Relaxed surfaces of TiO2 (I4/m)

Miller indices refer to the conventional cell with roughly a = 16.7 Å, c = 3.0 Å. A slab's termination, or an adsorbate's site, needn't be the most stable one. Unless it was free, the lattice is the bulk crystal's, which may come from another functional.

A (110) slab (24 O and 12 Ti atoms), relaxed in r2SCAN:
36
Lattice="2.9599 0 0 1.48 11.8101 0 0 0 25.8796" pbc="T T F"
O 1.48 7.295 7.339
O 1.48 2.796 7.455
Ti 2.96 7.843 8.28
Ti 2.96 3.245 8.436
O 1.48 9.125 8.961
O 1.48 4.454 9.251
O 2.96 11.407 9.639
O 2.96 6.721 9.715
O 2.96 2.029 9.799
Ti 1.48 10.393 10.286
Ti 1.48 5.672 10.625
Ti 1.48 1.212 10.93
O 2.96 9.548 11.363
O 2.96 0.275 11.624
O 2.96 4.935 11.557
O 1.48 7.288 12.001
O 1.48 2.628 12.172
Ti 2.96 8.243 12.718
Ti 2.96 3.567 13.161
O 1.48 9.182 13.708
O 1.48 4.523 13.879
O 2.96 6.875 14.322
O 2.96 11.535 14.256
O 2.96 2.263 14.516
Ti 1.48 10.599 14.949
Ti 1.48 6.138 15.255
Ti 1.48 1.417 15.594
O 2.96 9.781 16.08
O 2.96 0.404 16.24
O 2.96 5.089 16.165
O 1.48 7.357 16.628
O 1.48 2.685 16.919
Ti 2.96 8.565 17.443
Ti 2.96 3.967 17.6
O 1.48 9.015 18.424
O 1.48 4.515 18.541

A (100) slab (48 O and 24 Ti atoms), relaxed in r2SCAN:
72
Lattice="2.9599 0 0 0 16.7021 0 0 0 30.7637" pbc="T T F"
O 0 1.594 7.312
O 0 11.743 7.425
Ti 1.48 1.615 8.371
O 1.48 3.629 8.535
Ti 1.48 11.846 8.479
O 1.48 6.117 8.642
O 1.48 13.857 8.61
O 1.48 16.299 8.604
Ti 0 4.87 8.852
Ti 0 15.075 8.975
O 1.48 9.962 9.159
O 0 1.662 9.859
O 0 11.854 10
O 0 7.904 10.395
Ti 0 10.107 10.393
O 0 5.312 10.58
Ti 1.48 6.774 10.593
O 0 15.091 10.767
Ti 0 1.809 11.662
O 1.48 9.976 11.745
O 1.48 2.999 11.853
O 1.48 0.457 11.965
Ti 1.48 15.328 12.177
O 1.48 6.708 12.481
O 1.48 13.283 12.464
O 0 15.191 13.328
Ti 1.48 9.871 13.637
O 0 4.707 13.747
O 0 8.688 13.744
O 0 11.231 13.712
Ti 0 13.09 13.659
O 0 2.165 13.771
Ti 0 6.572 13.826
Ti 1.48 3.331 13.89
O 1.48 6.694 15.035
O 1.48 13.298 14.981
O 1.48 10.008 15.728
O 1.48 3.404 15.783
Ti 0 10.13 16.938
Ti 1.48 13.372 16.874
O 0 8.014 17.019
O 0 11.995 17.017
O 0 14.537 16.992
Ti 0 3.612 17.105
O 0 5.471 17.051
Ti 1.48 6.831 17.126
O 0 1.511 17.435
O 1.48 3.419 18.3
O 1.48 9.994 18.283
Ti 1.48 1.374 18.587
O 1.48 16.245 18.799
O 1.48 13.703 18.911
O 1.48 6.726 19.019
Ti 0 14.893 19.102
O 0 1.611 19.997
Ti 1.48 9.928 20.171
O 0 11.39 20.183
Ti 0 6.595 20.371
O 0 8.798 20.368
O 0 4.848 20.764
O 0 15.04 20.905
O 1.48 6.74 21.604
Ti 0 1.627 21.789
Ti 0 11.832 21.911
O 1.48 10.585 22.121
O 1.48 0.403 22.16
O 1.48 2.845 22.154
O 1.48 13.073 22.228
Ti 1.48 4.856 22.285
Ti 1.48 15.087 22.393
O 0 4.959 23.339
O 0 15.108 23.451
